Relaxed point defects in Cu7Ag (Fm-3m)

Each is one defect in a periodic cell, named by the atoms that it adds and removes. Nearby atoms may have rearranged, and its site needn't be the most stable one. Unless it was free, the lattice is the bulk crystal's, which may come from another functional.

One interstitial H atom (Ag8Cu56H), relaxed in r2SCAN with the lattice free:
65
Lattice="7.3212 0 -7.3212 -7.3212 -7.3212 0 0 7.3212 -7.3212" pbc="T T T"
Cu 5.497 5.503 -14.619
Ag 0.005 0.011 -10.999
Cu 1.836 1.842 -11.004
Ag 3.667 3.673 -10.999
Cu 5.497 5.503 -11.005
Cu 0.01 -1.818 -9.17
Cu 3.625 -1.818 -9.17
Cu -1.825 0.017 -9.17
Cu 1.836 0.017 -9.17
Cu 5.497 0.053 -9.17
Cu 0.011 1.842 -9.17
Cu 3.661 1.843 -9.17
Cu -1.825 3.632 -9.17
Cu 1.836 3.667 -9.17
Cu 5.497 3.668 -9.17
Cu 0.047 5.503 -9.17
Cu 3.662 5.503 -9.17
Cu -1.824 -5.479 -7.334
Ag 0.005 -3.648 -7.34
Cu -5.485 -1.818 -7.334
Cu -1.825 -1.818 -7.335
Cu 1.836 -1.818 -7.334
Ag -3.654 0.011 -7.34
Cu 0.006 0.012 -7.339
Ag 3.661 0.017 -7.334
Cu -1.825 1.842 -7.334
Cu 1.836 1.842 -7.336
Ag 0.011 3.668 -7.334
Cu 3.666 3.673 -7.339
Cu -1.824 -7.304 -5.509
Cu 0.01 -5.479 -5.509
Cu -1.824 -3.654 -5.509
Cu 1.836 -3.652 -5.509
Cu -7.31 -1.818 -5.509
Cu -3.66 -1.818 -5.509
Cu 0.011 -1.818 -5.509
Cu 3.661 -1.818 -5.509
Cu -5.485 0.016 -5.509
Cu -1.825 0.017 -5.509
Cu 1.836 0.016 -5.509
Cu -3.659 1.842 -5.509
Cu 0.009 1.842 -5.509
Cu 3.663 1.842 -5.509
Cu -1.825 3.667 -5.509
Cu 1.836 3.669 -5.509
Cu -1.824 -5.479 -3.684
Ag -3.66 -3.653 -3.684
Cu 0.016 -3.659 -3.689
Cu -5.485 -1.818 -3.684
Cu -1.825 -1.818 -3.72
Cu 1.836 -1.818 -3.684
Cu -3.665 0.023 -3.689
Ag 0.011 0.017 -3.684
Cu 3.666 0.012 -3.679
Cu -1.825 1.843 -3.684
Cu 1.836 1.842 -3.682
Cu 0.006 3.673 -3.679
Cu -5.485 -7.304 -1.848
Cu -7.31 -5.479 -1.848
Cu -3.66 -5.479 -1.848
Cu -5.485 -3.654 -1.848
H -1.825 -1.818 -1.848
Cu -7.305 -7.299 -0.008
Cu -5.485 -5.479 -0.014
Cu -3.665 -3.659 -0.008

One interstitial O atom (Ag8Cu56O), relaxed in r2SCAN with the lattice free:
65
Lattice="7.3444 0 -7.3444 -7.3444 -7.3444 0 0 7.3444 -7.3444" pbc="T T T"
Cu 3.699 3.696 -14.664
Cu 7.316 7.313 -14.664
Cu 1.836 1.833 -14.512
Cu 3.679 5.505 -12.855
Cu 5.508 7.334 -12.855
Ag 0.002 -0.001 -11.016
Cu 3.668 0.001 -11.015
Cu 1.836 1.833 -11.021
Cu 0.004 3.665 -11.015
Ag 3.669 3.666 -11.016
Cu 7.316 3.696 -11.046
Cu 5.508 5.505 -11.026
Cu 3.699 7.313 -11.046
Cu 1.836 -3.497 -9.183
Cu -0.02 -1.824 -9.18
Cu -1.821 -0.023 -9.18
Cu 1.836 -0.006 -9.183
Cu -3.494 1.833 -9.183
Cu -0.003 1.833 -9.183
Cu 3.674 1.833 -9.183
Cu 7.165 1.833 -9.183
Cu 1.836 3.671 -9.183
Cu 5.492 3.688 -9.18
Cu 3.691 5.489 -9.18
Cu 1.836 7.162 -9.183
Cu 0.004 0.001 -7.351
Cu 3.668 3.665 -7.351
Ag -0.005 -3.671 -7.342
Cu -1.837 -1.84 -7.338
Cu 1.832 -1.824 -7.328
Ag -3.668 -0.008 -7.342
Ag 3.669 -0.001 -7.35
Cu -1.821 1.829 -7.328
Cu 1.836 1.833 -7.345
Cu 5.492 1.836 -7.328
Ag 0.002 3.666 -7.35
Cu -1.837 5.505 -7.34
Cu 1.839 5.489 -7.328
Cu -0.02 -5.509 -5.495
Cu -1.837 -3.667 -5.511
Cu 1.832 -3.657 -5.495
Cu -3.664 -1.84 -5.511
Cu -0.009 -1.84 -5.511
Cu -5.506 -0.023 -5.495
Cu -1.837 -0.012 -5.511
Cu 1.832 -0.023 -5.526
Cu -3.654 1.829 -5.495
Cu -0.02 1.829 -5.526
Cu 3.691 1.836 -5.526
Cu -1.837 3.676 -5.511
Cu 1.839 3.688 -5.526
Cu -0.007 5.505 -5.511
Cu 1.836 1.833 -3.854
Cu -1.821 -5.509 -3.694
Ag -3.668 -3.671 -3.68
Cu 1.832 -1.855 -3.694
Cu -5.506 -1.824 -3.694
Cu -1.837 -1.84 -3.683
Ag -0.005 -0.008 -3.68
Cu -1.852 1.829 -3.694
O -5.509 -5.512 -1.839
Cu -1.821 -3.657 -1.842
Cu -0.02 -1.855 -1.842
Cu -3.654 -1.824 -1.842
Cu -1.852 -0.023 -1.842

One interstitial He atom (Ag8Cu56He), relaxed in r2SCAN with the lattice free:
65
Lattice="7.3473 -0.0021 -7.3473 -7.3473 -7.3473 -0.0021 -0.0021 7.3473 -7.3473" pbc="T T T"
Cu 2.038 2.035 -14.478
Cu 7.164 7.161 -14.517
Cu -0.002 1.829 -12.86
Ag -0.001 -0.004 -11.022
Cu -1.831 1.845 -11.02
Cu 1.837 1.834 -11.028
Ag 3.673 3.67 -11.026
Cu 5.51 5.507 -11.024
Cu 7.126 2.035 -9.391
Cu 2.038 7.123 -9.391
Cu -1.884 -3.618 -9.165
Cu -3.615 -1.887 -9.165
Cu 0.002 -1.841 -9.184
Cu -1.838 -0.001 -9.184
Cu 1.834 0.001 -9.187
Cu 0.004 1.831 -9.187
Cu 3.676 1.834 -9.189
Cu -1.831 3.664 -9.2
Cu 1.837 3.673 -9.189
Cu -0.002 5.504 -9.185
Ag 0.006 -3.694 -7.358
Cu 1.832 -1.841 -7.354
Ag -3.691 0.003 -7.358
Cu 0.004 0.001 -7.357
Ag 3.67 -0.004 -7.351
Cu -1.838 1.829 -7.354
Cu 1.834 1.831 -7.356
Cu 5.507 1.829 -7.35
Ag -0.001 3.667 -7.351
Cu 1.832 5.504 -7.35
Cu -1.828 -1.831 -7.333
Cu 3.666 3.663 -7.335
Cu -1.88 -7.342 -5.473
Cu -1.835 -3.678 -5.518
Cu 1.813 -3.618 -5.469
Cu -7.339 -1.883 -5.473
Cu -3.675 -1.838 -5.518
Cu -0.02 -1.831 -5.524
Cu 3.674 -1.84 -5.515
Cu -5.515 -0.003 -5.512
Cu -1.828 -0.023 -5.524
Cu 1.832 -0.001 -5.515
Cu -3.615 1.81 -5.469
Cu 0.002 1.829 -5.515
Cu 3.667 1.845 -5.522
Cu -1.837 3.671 -5.515
Cu 1.848 3.664 -5.522
Cu -3.623 -7.341 -3.729
Ag -3.672 -3.675 -3.68
Cu -0.016 -3.684 -3.671
Cu -7.338 -3.626 -3.729
Cu 1.813 -1.887 -3.737
Cu -5.5 -1.832 -3.673
Cu -1.835 -1.838 -3.677
Cu -3.681 -0.019 -3.671
Ag 0.006 0.003 -3.662
Cu -1.884 1.81 -3.737
Cu 1.838 1.835 -3.68
Cu -3.68 -1.832 -1.853
Cu -3.671 -5.512 -1.844
Cu -5.509 -3.674 -1.844
Cu -1.84 -0.003 -1.838
He -6.398 -6.401 -0.954
Cu -3.623 -3.626 -0.014
Cu -1.88 -1.883 -0.014

One interstitial N atom (Ag8Cu56N), relaxed in r2SCAN with the lattice free:
65
Lattice="7.3403 0 -7.3403 -7.3403 -7.3403 0 0 7.3403 -7.3403" pbc="T T T"
Cu 3.702 3.699 -14.65
Cu 7.307 7.304 -14.65
Cu 1.835 1.832 -14.57
Cu -0.009 1.834 -12.834
Cu 1.832 3.675 -12.834
Ag 0.002 -0.001 -11.011
Cu 3.667 -0.001 -11.01
Cu -1.822 1.834 -11.021
Cu 1.835 1.832 -11.015
Cu 0.002 3.664 -11.01
Ag 3.668 3.665 -11.011
Cu 7.307 3.699 -11.046
Cu 1.832 5.488 -11.021
Cu 5.505 5.502 -11.012
Cu 3.702 7.304 -11.046
Cu 1.835 -3.56 -9.178
Cu -0.009 -1.825 -9.176
Cu -1.822 -0.012 -9.176
Cu 1.835 -0.005 -9.178
Cu -3.557 1.832 -9.178
Cu -0.002 1.832 -9.178
Cu 3.672 1.832 -9.178
Cu 7.226 1.832 -9.178
Cu -1.822 3.675 -9.18
Cu 1.835 3.669 -9.178
Cu 5.491 3.675 -9.176
Cu -0.009 5.488 -9.18
Cu 3.678 5.488 -9.176
Cu 1.835 7.223 -9.178
Ag -0.012 -3.662 -7.331
Cu -1.836 -1.839 -7.343
Cu 1.832 -1.825 -7.334
Ag -3.659 -0.015 -7.331
Cu 0.002 -0.001 -7.346
Ag 3.668 -0.001 -7.345
Cu -1.822 1.829 -7.334
Cu 1.835 1.832 -7.341
Cu 5.491 1.834 -7.334
Ag 0.002 3.665 -7.345
Cu 3.667 3.664 -7.346
Cu 1.837 5.488 -7.334
Cu -1.836 -3.674 -5.508
Cu -3.671 -1.839 -5.508
Cu -0.001 -1.839 -5.508
Cu 3.669 -1.839 -5.508
Cu -5.503 -0.012 -5.494
Cu -1.836 -0.004 -5.508
Cu 1.832 -0.012 -5.521
Cu 5.505 -0.003 -5.508
Cu -3.662 1.829 -5.494
Cu -0.009 1.829 -5.521
Cu 3.678 1.834 -5.521
Cu -1.836 3.666 -5.508
Cu 1.837 3.675 -5.521
Cu 0 5.502 -5.508
Cu 1.835 1.832 -3.786
Ag -3.659 -3.662 -3.684
Cu -5.503 -1.825 -3.681
Cu -1.836 -1.839 -3.673
Ag -0.012 -0.015 -3.684
Cu -1.849 1.829 -3.681
N -5.506 -5.509 -1.838
Cu -3.662 -1.825 -1.84
Cu -1.849 -0.012 -1.84
Cu -1.836 -1.839 -0.003

One interstitial B atom (Ag8BCu56), relaxed in r2SCAN with the lattice free:
65
Lattice="7.342 0 -7.342 -7.342 -7.342 0 0 7.342 -7.342" pbc="T T T"
Cu 3.687 3.683 -14.671
Cu 7.325 7.322 -14.671
Cu 1.835 1.832 -14.541
Cu 3.675 5.503 -12.851
Cu 5.506 7.334 -12.851
Ag -0.002 -0.005 -11.017
Cu 1.835 1.832 -11.018
Ag 3.672 3.669 -11.017
Cu 7.325 3.683 -11.032
Cu 5.506 5.503 -11.02
Cu 3.687 7.322 -11.032
Cu 1.835 -3.529 -9.18
Cu -0.017 -1.821 -9.176
Cu -1.818 -0.02 -9.176
Cu 1.835 -0.006 -9.18
Cu -3.526 1.832 -9.18
Cu -0.003 1.832 -9.18
Cu 3.673 1.832 -9.18
Cu 7.196 1.832 -9.18
Cu 1.835 3.67 -9.18
Cu 5.488 3.684 -9.176
Cu 3.687 5.485 -9.176
Cu 1.835 7.193 -9.18
Ag -0.005 -3.67 -7.34
Cu -1.836 -1.839 -7.337
Cu 1.831 -1.821 -7.328
Ag -3.667 -0.008 -7.34
Cu -0.003 -0.006 -7.342
Ag 3.672 -0.005 -7.343
Cu -1.818 1.828 -7.328
Cu 1.835 1.832 -7.342
Cu 5.488 1.836 -7.328
Ag -0.002 3.669 -7.343
Cu 3.673 3.67 -7.342
Cu -1.836 5.503 -7.34
Cu 1.839 5.485 -7.328
Cu -0.017 -5.506 -5.491
Cu -1.836 -3.667 -5.509
Cu 1.831 -3.658 -5.491
Cu -3.664 -1.839 -5.509
Cu -0.008 -1.839 -5.509
Cu -5.503 -0.02 -5.491
Cu -1.836 -0.011 -5.509
Cu 1.831 -0.02 -5.527
Cu -3.655 1.828 -5.491
Cu -0.017 1.828 -5.527
Cu 3.687 1.836 -5.527
Cu -1.836 3.672 -5.509
Cu 1.839 3.684 -5.527
Cu -0.005 5.503 -5.509
Cu 1.835 1.832 -3.819
Cu -1.818 -5.506 -3.69
Ag -3.667 -3.67 -3.678
Cu -0.003 -3.672 -3.676
Cu 1.831 -1.857 -3.69
Cu -5.503 -1.821 -3.69
Cu -1.836 -1.839 -3.681
Cu -3.669 -0.006 -3.676
Ag -0.005 -0.008 -3.678
Cu -1.854 1.828 -3.69
B -5.507 -5.51 -1.838
Cu -1.818 -3.658 -1.842
Cu -0.017 -1.857 -1.842
Cu -3.655 -1.821 -1.842
Cu -1.854 -0.02 -1.842
